Relaxed point defects in BaPt5 (P6/mmm)

Each is one defect in a periodic cell, named by the atoms that it adds and removes. Nearby atoms may have rearranged, and its site needn't be the most stable one. Unless it was free, the lattice is the bulk crystal's, which may come from another functional.

One interstitial C atom (Ba2CPt10), relaxed in r2SCAN with the lattice free:
13
Lattice="-2.7582 -4.9018 0.1205 -5.6022 0.0478 -0.206 -0.319 0.3962 -8.95" pbc="T T T"
C -2.002 -1.442 -7.828
Pt -2.729 0.157 -6.776
Pt -4.276 -2.283 -6.687
Pt -6.991 -2.478 -6.559
Ba -5.661 0.112 -4.668
Pt -5.539 -3.249 -4.479
Pt -2.93 -1.498 -4.451
Pt -1.483 -2.251 -2.308
Pt -4.317 -2.228 -2.337
Pt -5.67 -4.671 -2.211
Ba -2.889 -4.563 -0.203
Pt -3.088 -1.45 -0.157
Pt -5.75 -2.679 -0.123
